Relaxed crystal structures

Pb3(AsO4)2 (R-3m), relaxed in r2SCAN:
{"group": "R-3m", "cell": {"a": 5.658, "c": 20.4}, "sites": [["Pb", "3a", 0, 0, 0], ["Pb", "6c", 0, 0, 0.2069], ["As", "6c", 0, 0, 0.4044], ["O", "6c", 0, 0, 0.3219], ["O", "18h", 0.1703, 0.8297, 0.0989]]}

Ca3V2O8 (R-3m), relaxed in r2SCAN:
{"group": "R-3m", "cell": {"a": 5.523, "c": 18.821}, "sites": [["Ca", "3a", 0, 0, 0], ["Ca", "6c", 0, 0, 0.1962], ["V", "6c", 0, 0, 0.4039], ["O", "6c", 0, 0, 0.3145], ["O", "18h", 0.1642, 0.8358, 0.1005]]}

Pb2Th3O8 (I4/mmm), relaxed in r2SCAN:
{"group": "I4/mmm", "cell": {"a": 3.979, "c": 27.367}, "sites": [["Th", "2a", 0, 0, 0], ["Th", "4e", 0, 0, 0.3979], ["Pb", "4e", 0, 0, 0.1962], ["O", "8g", 0, 0.5, 0.051], ["O", "8g", 0, 0.5, 0.1528]]}

Pd2Th3O8 (I4/mmm), relaxed in r2SCAN:
{"group": "I4/mmm", "cell": {"a": 5.594, "c": 11.663}, "sites": [["Th", "2b", 0, 0, 0.5], ["Th", "4d", 0, 0.5, 0.25], ["Pd", "4e", 0, 0, 0.1189], ["O", "16m", 0.2556, 0.2556, 0.1281]]}

Pb2Th3O8 (P4/mmm), relaxed in r2SCAN:
{"group": "P4/mmm", "cell": {"a": 3.977, "c": 15.515}, "sites": [["Th", "1a", 0, 0, 0], ["Th", "2h", 0.5, 0.5, 0.1801], ["Pb", "2g", 0, 0, 0.3464], ["O", "4i", 0, 0.5, 0.0901], ["O", "4i", 0, 0.5, 0.2696]]}

Ba3Ti2O6(O2) (P1), relaxed in r2SCAN:
{"group": "P1", "cell": {"a": 3.952, "b": 4.002, "c": 12.334, "alpha": 99.53, "beta": 98.01, "gamma": 89.85}, "sites": [["Ba", "1a", 0, 0, 0], ["Ba", "1a", 0.1485, 0.1702, 0.3386], ["Ba", "1a", 0.275, 0.3372, 0.6844], ["Ti", "1a", 0.5704, 0.5891, 0.1608], ["Ti", "1a", 0.7233, 0.7634, 0.5018], ["O", "1a", 0.5755, 0.0723, 0.1715], ["O", "1a", 0.7182, 0.2369, 0.5124], ["O", "1a", 0.5052, 0.4977, 1.0103], ["O", "1a", 0.0758, 0.5767, 0.1731], ["O", "1a", 0.6508, 0.6663, 0.3491], ["O", "1a", 0.2176, 0.7443, 0.5178], ["O", "1a", 0.7439, 0.8266, 0.6822], ["O", "1a", -0.0234, 0.8926, 0.7877]]}

Ba3Ti2O6(O2) (Cm), relaxed in r2SCAN:
{"group": "Cm", "cell": {"a": 24.385, "b": 3.975, "c": 3.961, "beta": 98.14}, "sites": [["Ba", "2a", 0, 0, 0], ["Ba", "2a", 0.1694, 0, 0.1489], ["Ba", "2a", 0.342, 0, 0.2736], ["Ti", "2a", 0.5804, 0, 0.5721], ["Ti", "2a", 0.7508, 0, 0.7255], ["O", "2a", 0.086, 0, 0.5741], ["O", "2a", 0.2562, 0, 0.7154], ["O", "2a", 0.5054, 0, 0.5042], ["O", "2a", 0.5865, 0, 0.0736], ["O", "2a", 0.6748, 0, 0.6501], ["O", "2a", 0.7588, 0, 0.2142], ["O", "2a", 0.8412, 0, 0.7442], ["O", "2a", 0.8942, 0, 0.9729]]}

Pb3Pa2O8 (I4/mmm), relaxed in r2SCAN:
{"group": "I4/mmm", "cell": {"a": 3.863, "c": 28.201}, "sites": [["Pb", "2a", 0, 0, 0], ["Pa", "4e", 0, 0, 0.3996], ["Pb", "4e", 0, 0, 0.1952], ["O", "8g", 0, 0.5, 0.061], ["O", "8g", 0, 0.5, 0.1517]]}

Pb3Pa2O8 (P4/mmm), relaxed in r2SCAN:
{"group": "P4/mmm", "cell": {"a": 3.861, "c": 15.834}, "sites": [["Pb", "1a", 0, 0, 0], ["Pa", "2h", 0.5, 0.5, 0.179], ["Pb", "2g", 0, 0, 0.348], ["O", "4i", 0, 0.5, 0.1086], ["O", "4i", 0, 0.5, 0.2703]]}

Ca2Mo3O8 (R3m), relaxed in r2SCAN:
{"group": "R3m", "cell": {"a": 5.796, "c": 16.586}, "sites": [["Ca", "3a", 0, 0, 0.151], ["Ca", "3a", 0, 0, 0.841], ["Mo", "9b", 0.4813, 0.5187, 0.0031], ["O", "3a", 0, 0, 0.4232], ["O", "3a", 0, 0, 0.6108], ["O", "9b", 0.8229, 0.1771, 0.0683], ["O", "9b", 0.1764, 0.8236, 0.9267]]}
